Relaxed structures from a DFT study of these cases:
- solid Ti(C5H5)Cl3; molecular crystal, 2 formula units per primitive cell
- gaseous Ti(C5H5)Cl3; 2 formula units per primitive cell

They can include metastable forms, forms that only their symmetry keeps from distorting, and reference structures, such as a clean host or a free molecule. Many lattices were held, and may come from another functional.

The crystal (Ti(C5H5)Cl3), relaxed in rev-vdW-DF2 with the lattice free:
{"group": "P2_1/m", "cell": {"a": 6.558, "b": 10.403, "c": 6.56, "beta": 117.06}, "sites": [["C", "2e", 0.1243, 0.25, 0.8599], ["C", "4f", 0.0156, 0.6396, 0.177], ["C", "4f", 0.2415, 0.6819, 0.2333], ["Cl", "2e", 0.1472, 0.25, 0.3982], ["Cl", "4f", 0.3608, 0.5818, 0.728], ["H", "2e", 0.3052, 0.25, 0.9033], ["H", "4f", 0.0384, 0.0401, 0.8276], ["H", "4f", 0.3899, 0.6203, 0.2782], ["Ti", "2e", 0.1529, 0.75, 0.5267]]}

A free molecule (5 C, 3 Cl, 5 H and 1 Ti atoms), relaxed in rev-vdW-DF2:
14
pbc="F F F"
H -0.972 -1.374 -1.732
H -0.419 1.248 -2.017
H -1.188 -1.899 0.904
H -0.333 2.354 0.441
H -0.768 0.4 2.248
Cl 2.506 1.517 0.507
Cl 2.07 -1.048 -1.839
Cl 1.789 -1.732 1.602
C -0.905 -0.648 -0.927
C -0.616 0.737 -1.077
C -1.018 -0.923 0.457
C -0.565 1.317 0.216
C -0.799 0.291 1.166
Ti 1.218 -0.24 0.052

A free molecule (5 C, 3 Cl, 5 H and 1 Ti atoms), relaxed in rev-vdW-DF2:
14
pbc="F F F"
H -0.166 -1.661 -1.736
H 0.238 -2.244 0.866
H 0.651 0.874 -2.157
H 1.248 -0.049 2.064
H 1.502 1.877 0.197
Cl -2.55 -1.184 0.954
Cl -2.219 1.316 -1.469
Cl -1.237 1.951 1.844
C 0.285 -1.003 -0.996
C 0.495 -1.309 0.376
C 0.713 0.334 -1.217
C 1.028 -0.158 1.005
C 1.163 0.86 0.018
Ti -1.15 0.397 0.253
